Relaxed structures: Fm-3m AgCl(100) on R-3m NaHoS2(10-14)

2 cells of AgCl(100) on 1 of NaHoS2(10-14), with [011] along [1-210]; the film is strained by +2.4% and +1.1% in the plane and −1.5% along its normal. The learned potential PET-MAD placed the film on the substrate, for up to three pairs of terminations. DFT then relaxed up to 6 Å on each side of the interface, with the rest of the substrate held and the rest of the film rigid, and the same atoms of each slab alone.

The interface (16 Ag, 16 Cl, 7 Ho, 7 Na and 14 S atoms), relaxed in r2SCAN+rVV10:
60
Lattice="3.9324 0 0 0 7.9703 0 0 0 51.84" pbc="T T F"
S 1.969 6.377 6.539
S 1.967 2.114 6.746
Na 0.003 4.295 6.667
Ho 0.002 0.184 6.831
S 0 0.345 9.476
Ho 1.966 2.267 9.477
Na 1.965 6.213 9.467
S 3.931 4.143 9.568
S 1.966 2.31 12.241
Na 0 0.209 12.316
Ho 0 4.194 12.316
S 1.966 6.079 12.392
S 0 4.25 15.04
Na 1.966 2.15 15.115
Ho 1.966 6.135 15.115
S 0 0.049 15.191
S 1.966 6.191 17.839
Ho 0 0.105 17.914
Na 0 4.09 17.914
S 1.966 1.989 17.989
S 3.931 0.173 20.637
Ho 1.965 2.05 20.721
Na 1.965 6.039 20.714
S 3.931 3.928 20.811
S 1.964 2.135 23.452
Ho 3.93 4.06 23.527
Na 3.931 7.956 23.538
S 1.964 5.882 23.552
Ag 1.961 1.888 26.045
Ag 1.962 6.025 26.075
Cl 3.927 0.024 26.317
Cl 3.928 3.891 26.252
Cl 1.955 5.941 28.827
Cl 1.955 2.008 28.894
Ag 3.922 3.985 28.949
Ag 3.922 0.011 28.954
Ag 1.939 1.896 31.604
Cl 3.905 3.888 31.604
Ag 1.939 5.881 31.604
Cl 3.905 7.874 31.604
Cl 1.939 1.896 34.314
Ag 3.905 3.888 34.314
Cl 1.939 5.881 34.314
Ag 3.905 7.874 34.314
Ag 1.939 1.896 37.024
Cl 3.905 3.888 37.024
Ag 1.939 5.881 37.024
Cl 3.905 7.874 37.024
Cl 1.939 1.896 39.733
Ag 3.905 3.888 39.733
Cl 1.939 5.881 39.733
Ag 3.905 7.874 39.733
Cl 3.929 3.902 42.409
Cl 3.929 7.887 42.409
Ag 1.966 1.906 42.528
Ag 1.966 5.891 42.528
Ag 3.918 3.897 45.078
Ag 3.918 7.883 45.078
Cl 1.949 1.91 45.27
Cl 1.949 5.895 45.27

The strained slab of Fm-3m AgCl(100) alone (16 Ag and 16 Cl atoms), relaxed in r2SCAN+rVV10:
32
Lattice="3.9324 0 0 0 7.9703 0 0 0 33.6" pbc="T T F"
Cl 3.355 0.345 7.195
Cl 0.506 4.33 7.198
Ag 2.425 2.693 7.598
Ag 1.433 6.682 7.606
Ag 3.909 3.902 9.966
Ag 3.883 7.89 9.969
Cl 1.734 1.884 10.099
Cl 2.129 5.869 10.099
Ag 1.935 1.875 12.769
Cl 3.901 3.868 12.769
Ag 1.935 5.86 12.769
Cl 3.901 7.853 12.769
Cl 1.935 1.875 15.479
Ag 3.901 3.868 15.479
Cl 1.935 5.86 15.479
Ag 3.901 7.853 15.479
Ag 1.935 1.875 18.189
Cl 3.901 3.868 18.189
Ag 1.935 5.86 18.189
Cl 3.901 7.853 18.189
Cl 1.935 1.875 20.899
Ag 3.901 3.868 20.899
Cl 1.935 5.86 20.899
Ag 3.901 7.853 20.899
Cl 3.925 3.881 23.574
Cl 3.925 7.866 23.574
Ag 1.962 1.885 23.693
Ag 1.962 5.87 23.693
Ag 3.913 3.877 26.243
Ag 3.913 7.862 26.243
Cl 1.945 1.889 26.436
Cl 1.945 5.875 26.436
